Relaxed structures from a DFT study of a vacancy of O at the 180° domain wall on (010) in polar orthorhombic (Pca21) HfO2

They can include metastable forms and reference structures, such as a clean host or a free molecule. Learned potentials proposed many of the starting structures, and made any amorphous part.

The defect with the wall at one place (Hf72O143, charge +2), relaxed in r2SCAN+rVV10:
215
Lattice="5.0761 5.1789 0 -5.0761 5.1789 0 -0.0003 0.0001 44.8924" pbc="T T T"
O -1.299 1.523 -0.003
O 1.248 3.76 -0.002
O -1.288 4.016 0.011
O 3.788 4.016 0.011
O -3.84 6.253 0.005
O 1.236 6.253 0.005
O -1.299 6.702 -0.003
O 1.249 8.939 -0.002
Hf 0.043 2.513 1.19
Hf -2.489 5.275 1.191
Hf 2.587 5.275 1.191
Hf 0.043 7.692 1.19
O 1.796 1.894 2.202
O -0.745 5.908 2.206
O 4.331 5.908 2.206
O 1.796 7.073 2.202
O -0.815 3.348 2.817
O -3.355 4.456 2.817
O 1.721 4.456 2.817
O -0.815 8.526 2.817
Hf -2.567 2.761 3.834
Hf 2.509 2.761 3.834
Hf -0.028 5.044 3.837
Hf -0.028 10.223 3.837
O -1.291 1.4 4.814
O -3.83 6.41 4.815
O 1.246 6.41 4.815
O -1.291 6.579 4.815
O 1.267 3.827 5.216
O -1.272 3.983 5.216
O 3.804 3.983 5.216
O 1.267 9.006 5.216
Hf -0.013 2.448 6.142
Hf -2.55 5.366 6.14
Hf 2.526 5.366 6.14
Hf -0.013 7.627 6.142
O 1.83 1.931 7.141
O -0.71 5.887 7.143
O 4.368 5.886 7.14
O 1.831 7.11 7.141
O -0.688 3.287 7.873
O -3.228 4.534 7.872
O 1.849 4.535 7.873
O -0.687 8.466 7.873
Hf -2.537 2.788 8.798
Hf 2.541 2.788 8.797
Hf 0.003 5.037 8.8
Hf 0.002 10.216 8.799
O -1.278 1.388 9.778
O -3.815 6.44 9.783
O 1.259 6.438 9.782
O -1.278 6.571 9.785
O 1.288 3.841 10.21
O -1.253 3.988 10.206
O 3.825 3.985 10.208
O 1.288 9.025 10.208
Hf 0 2.45 11.091
Hf -2.537 5.381 11.093
Hf 2.542 5.377 11.098
Hf 0.004 7.637 11.098
O -0.699 0.721 12.12
O 1.818 1.921 12.146
O -0.711 5.915 12.13
O 1.842 7.113 12.116
O -0.662 3.302 12.83
O 1.885 4.537 12.848
O -3.191 4.553 12.848
O -0.642 8.479 12.854
Hf -2.493 2.803 13.741
Hf 0.038 5.036 13.743
Hf 2.592 2.786 13.76
Hf 0.055 10.243 13.76
O -1.239 1.426 14.748
O 1.286 6.436 14.75
O -1.242 6.583 14.802
O -3.762 6.421 14.865
O -3.728 3.828 15.176
O 1.333 3.794 15.168
O -1.203 4.033 15.165
O 3.873 4.026 15.159
Hf 2.548 5.381 16.035
Hf 0.057 7.649 16.036
Hf 0.01 2.464 16.091
Hf -2.485 5.351 16.118
O 4.205 5.996 17.135
O 1.744 7.047 17.174
O -0.853 6.103 17.277
O 1.559 1.725 17.446
O -0.722 3.43 17.706
O 1.836 4.465 17.706
O -0.622 8.629 17.705
O -3.162 4.452 17.802
Hf -4.956 5.114 18.613
Hf -2.387 2.724 18.735
Hf 0.135 5.061 18.709
Hf -2.305 7.992 18.654
O -0.779 1.55 19.725
O 1.415 6.321 19.861
O 1.37 3.532 19.999
O 3.882 4.212 19.981
O -1.427 6.679 19.993
O 1.35 8.961 20.042
O -1.147 4.143 20.057
Hf -0.027 7.813 21.208
Hf -0.071 2.66 21.271
Hf 2.46 5.103 21.255
Hf -2.459 5.073 21.371
O 1.412 1.515 22.079
O -1.469 3.597 22.449
O -3.972 4.125 22.444
O 1.089 4.144 22.426
O 3.843 6.224 22.369
O 1.285 6.699 22.409
O -1.436 8.756 22.374
O -1.22 6.21 22.541
Hf 4.927 5.1 23.729
Hf -2.601 7.636 23.719
Hf -0.051 5.167 23.841
Hf 2.431 7.678 23.797
O 1.118 3.564 24.849
O 3.622 4.012 24.819
O -3.884 6.205 24.792
O -1.427 4.061 24.865
O 1.103 8.764 24.872
O 1.168 6.258 25.03
O 3.697 6.566 24.998
O -1.401 6.592 25.058
Hf -0.207 2.679 26.197
Hf -2.729 5.047 26.176
Hf 2.387 4.987 26.202
Hf -0.171 7.834 26.215
O -1.949 3.294 27.123
O 3.158 3.286 27.142
O 0.603 4.426 27.113
O 0.578 9.621 27.096
O 0.783 1.771 27.666
O -1.796 5.9 27.731
O 3.283 5.924 27.718
O 0.737 6.98 27.753
Hf -0.063 0.124 28.821
Hf -0.061 5.302 28.829
Hf -2.593 7.568 28.832
Hf 2.476 7.58 28.836
O 1.178 3.758 29.716
O -1.36 3.942 29.727
O 3.719 3.944 29.724
O 1.177 8.948 29.718
O -3.866 6.371 30.114
O 1.216 6.37 30.137
O -1.323 6.513 30.135
O 3.756 6.516 30.124
Hf -0.072 2.73 31.133
Hf -2.611 4.984 31.136
Hf 2.469 4.98 31.135
Hf -0.07 7.909 31.134
O -1.92 3.231 32.048
O 3.159 3.229 32.049
O 0.62 4.482 32.048
O 0.619 9.663 32.048
O 0.66 1.876 32.777
O -1.884 5.836 32.783
O 3.195 5.84 32.778
O 0.654 7.059 32.783
Hf -0.038 0.145 33.792
Hf -0.038 5.323 33.791
Hf -2.576 7.575 33.793
Hf 2.499 7.575 33.793
O 1.22 3.793 34.689
O -1.319 3.929 34.688
O 3.757 3.93 34.688
O 1.22 8.973 34.689
O -1.298 1.337 35.116
O -3.837 6.388 35.118
O 1.239 6.387 35.118
O -1.298 6.515 35.118
Hf -0.038 2.74 36.085
Hf -2.575 4.988 36.087
Hf 2.501 4.988 36.087
Hf -0.038 7.919 36.085
O -1.886 3.243 37.023
O 0.651 4.488 37.023
O -1.886 8.421 37.023
O 0.651 9.667 37.023
O 0.663 1.893 37.757
O -1.877 5.841 37.757
O 3.2 5.842 37.757
O 0.663 7.072 37.757
Hf -0.031 0.15 38.743
Hf -0.031 5.329 38.743
Hf -2.569 7.588 38.744
Hf 2.507 7.588 38.744
O 1.233 3.795 39.68
O -1.306 3.947 39.68
O 3.77 3.948 39.68
O 1.233 8.973 39.68
O -1.294 1.367 40.081
O -3.833 6.375 40.082
O 1.243 6.375 40.082
O -1.294 6.546 40.082
Hf -0.015 2.733 41.047
Hf -2.553 5.015 41.05
Hf 2.523 5.015 41.05
Hf -0.015 7.912 41.047
O -1.758 3.327 42.083
O -4.298 4.422 42.084
O 0.778 4.422 42.084
O -1.758 8.506 42.083
O 0.692 1.867 42.688
O -1.849 5.883 42.692
O 3.227 5.883 42.691
O 0.692 7.045 42.688
Hf 2.434 2.502 43.691
Hf -0.098 5.263 43.693
Hf 4.978 5.263 43.693
Hf 2.434 7.68 43.691

The defect with the wall at one place (Hf72O143, charge +2), relaxed in r2SCAN+rVV10:
215
Lattice="5.0761 5.1789 0 -5.0761 5.1789 0 -0.0003 0.0001 44.8924" pbc="T T T"
O -1.294 1.526 0.002
O 1.232 3.763 -0.002
O -1.305 4.017 0.007
O 3.771 4.017 0.007
O -3.835 6.254 0.008
O 1.242 6.254 0.008
O -1.294 6.705 0.002
O 1.232 8.942 -0.002
Hf 0.046 2.512 1.204
Hf -2.487 5.277 1.205
Hf 2.589 5.277 1.205
Hf 0.046 7.691 1.204
O 1.801 1.894 2.204
O -0.74 5.906 2.207
O 4.337 5.905 2.207
O 1.801 7.073 2.204
O -0.818 3.352 2.815
O -3.358 4.449 2.815
O 1.718 4.449 2.815
O -0.818 8.531 2.815
Hf -2.562 2.76 3.845
Hf 2.515 2.759 3.845
Hf -0.023 5.043 3.847
Hf -0.023 10.222 3.848
O -1.278 1.399 4.811
O -3.816 6.407 4.811
O 1.26 6.407 4.812
O -1.278 6.578 4.812
O 1.273 3.828 5.215
O -1.266 3.978 5.215
O 3.81 3.978 5.215
O 1.273 9.007 5.215
Hf 0.001 2.444 6.149
Hf -2.536 5.366 6.147
Hf 2.54 5.366 6.147
Hf 0.001 7.622 6.148
O -0.686 0.699 7.133
O 1.853 1.934 7.134
O -0.687 5.879 7.135
O 1.853 7.112 7.134
O -0.668 3.285 7.869
O -3.208 4.529 7.868
O 1.869 4.53 7.869
O -0.668 8.464 7.869
Hf -2.516 2.784 8.803
Hf 2.562 2.785 8.802
Hf 0.024 5.034 8.805
Hf 0.023 10.212 8.803
O -1.25 1.383 9.767
O -3.787 6.436 9.77
O 1.287 6.435 9.771
O -1.25 6.566 9.773
O -3.767 3.846 10.201
O 1.309 3.842 10.203
O -1.231 3.979 10.199
O 3.847 3.976 10.202
Hf 0.03 2.443 11.089
Hf -2.507 5.379 11.091
Hf 2.571 5.375 11.096
Hf 0.034 7.629 11.097
O -0.653 0.707 12.101
O 1.867 1.927 12.121
O -0.663 5.899 12.109
O 1.888 7.117 12.097
O -0.622 3.293 12.822
O -3.153 4.549 12.839
O 1.923 4.536 12.84
O -0.604 8.47 12.846
Hf -2.458 2.8 13.739
Hf 0.072 5.029 13.742
Hf 2.621 2.783 13.757
Hf 0.087 10.232 13.758
O -1.197 1.41 14.722
O 1.329 6.438 14.724
O -3.72 6.426 14.824
O -1.205 6.57 14.764
O -3.696 3.842 15.169
O 1.364 3.804 15.161
O -1.173 4.009 15.151
O 3.906 4 15.154
Hf 2.599 5.385 16.027
Hf 0.105 7.63 16.017
Hf 0.053 2.451 16.072
Hf -2.442 5.355 16.097
O 4.329 5.934 17.085
O 1.869 7.094 17.11
O -0.713 6.018 17.168
O 1.68 1.761 17.361
O -0.66 3.386 17.71
O 1.9 4.497 17.706
O -0.557 8.574 17.718
O -3.093 4.482 17.827
Hf 2.786 2.845 18.645
Hf -4.912 5.062 18.627
Hf -2.348 2.732 18.74
Hf 0.142 5.037 18.711
O -0.74 1.514 19.682
O 1.467 6.317 19.764
O -1.311 6.612 19.826
O 1.413 3.572 19.996
O 3.942 4.138 20.005
O -3.662 3.832 20.101
O -1.092 4.046 20.079
Hf 0.028 7.697 21.128
Hf 0.032 2.587 21.249
Hf 2.568 5.191 21.212
Hf -2.329 5.067 21.376
O -3.359 6.808 21.94
O 1.689 6.908 22.148
O -0.76 6.053 22.221
O 4.179 6.065 22.172
O 1.334 4.186 22.522
O -1.175 8.662 22.502
O -1.233 3.56 22.567
O -3.682 4.253 22.665
Hf 2.394 2.652 23.721
Hf 4.893 5.013 23.771
Hf 2.339 7.86 23.822
Hf -0.136 5.014 23.852
O -1.37 1.414 24.737
O -3.899 6.296 24.652
O 1.181 6.283 24.746
O -1.373 6.579 24.724
O 1.107 3.695 25
O 3.602 3.948 24.991
O -1.447 3.966 25.064
O 1.069 8.908 25.088
Hf -0.155 2.43 26.143
Hf -2.719 5.277 26.135
Hf 2.408 5.258 26.158
Hf -0.17 7.589 26.159
O 1.575 1.795 27.085
O -0.979 5.885 27.106
O 4.129 5.887 27.098
O 1.565 6.962 27.118
O 1.509 4.36 27.648
O -1.033 8.513 27.648
O -1.002 3.299 27.681
O -3.537 4.379 27.679
Hf 2.365 2.646 28.773
Hf -0.168 5.044 28.774
Hf 4.918 5.046 28.782
Hf 2.371 7.829 28.777
O -1.374 1.448 29.845
O 1.165 6.245 29.832
O -3.908 6.251 29.829
O -1.372 6.635 29.833
O 0.983 3.592 29.933
O -1.557 4.11 29.937
O 3.515 4.105 29.925
O 0.978 8.769 29.936
Hf -0.313 2.605 31.214
Hf -2.843 5.116 31.212
Hf 2.237 5.116 31.205
Hf -0.314 7.777 31.214
O -1.912 3.428 32.209
O 3.164 3.426 32.205
O 0.626 4.305 32.201
O 0.622 9.484 32.201
O 0.937 1.639 32.535
O -1.601 6.093 32.533
O 3.472 6.092 32.538
O 0.935 6.821 32.539
Hf -0.103 0.122 33.778
Hf -0.101 5.301 33.778
Hf -2.643 7.613 33.781
Hf 2.433 7.611 33.783
O 1.136 3.737 34.733
O -1.402 4.002 34.734
O 3.673 4.001 34.733
O 1.136 8.916 34.733
O 1.15 1.18 35.067
O 1.15 6.358 35.069
O -1.388 6.559 35.066
O 3.689 6.558 35.069
Hf -0.123 2.734 36.112
Hf -2.66 5.009 36.113
Hf 2.417 5.009 36.114
Hf -0.123 7.912 36.112
O -1.938 3.266 37.048
O 3.139 3.265 37.047
O 0.6 4.479 37.048
O 0.599 9.659 37.047
O 0.651 1.878 37.74
O -1.888 5.87 37.74
O 3.188 5.87 37.741
O 0.651 7.057 37.74
Hf -0.071 0.153 38.761
Hf -0.071 5.332 38.761
Hf -2.61 7.598 38.762
Hf 2.466 7.598 38.762
O 1.189 3.794 39.689
O -1.35 3.96 39.689
O 3.726 3.96 39.689
O 1.189 8.973 39.689
O -1.329 1.377 40.084
O -3.868 6.378 40.083
O 1.208 6.378 40.084
O -1.329 6.556 40.083
Hf -0.05 2.735 41.066
Hf -2.587 5.023 41.069
Hf 2.489 5.023 41.069
Hf -0.05 7.914 41.066
O -1.793 3.329 42.085
O -4.333 4.431 42.085
O 0.743 4.431 42.085
O -1.793 8.507 42.085
O 0.683 1.873 42.693
O -1.858 5.888 42.696
O 3.218 5.888 42.696
O 0.683 7.051 42.693
Hf 2.428 2.504 43.71
Hf -0.105 5.268 43.711
Hf 4.971 5.268 43.711
Hf 2.428 7.683 43.71
